Relaxed surfaces of MnSe (P63mc)

Miller indices refer to the conventional cell with roughly a = 4.1 Å, c = 6.7 Å. A slab's termination, or an adsorbate's site, needn't be the most stable one. Unless it was free, the lattice is the bulk crystal's, which may come from another functional.

A (10-10) slab (12 Mn and 12 Se atoms), relaxed in r2SCAN+rVV10 with the first 8 atoms held:
24
Lattice="4.1371 0 0 0 6.7433 0 0 0 33.1561" pbc="T T F"
Mn 0 0.037 14.232
Se 0 2.56 14.216
Mn 2.069 3.408 15.386
Se 2.069 5.931 15.401
Mn 2.069 0.037 17.77
Se 2.069 2.56 17.755
Mn 0 3.408 18.924
Se 0 5.931 18.94
Se 0 2.812 6.986
Mn 0 0.665 8.049
Mn 2.069 3.432 8.234
Se 2.069 6.02 8.319
Mn 2.069 0.03 10.712
Se 2.069 2.559 10.652
Mn 0 3.389 11.84
Se 0 5.919 11.871
Mn 0 0.017 21.317
Se 0 2.547 21.285
Mn 2.069 3.401 22.444
Se 2.069 5.93 22.504
Se 2.069 2.648 24.837
Mn 2.069 0.06 24.922
Mn 0 4.037 25.107
Se 0 6.184 26.17
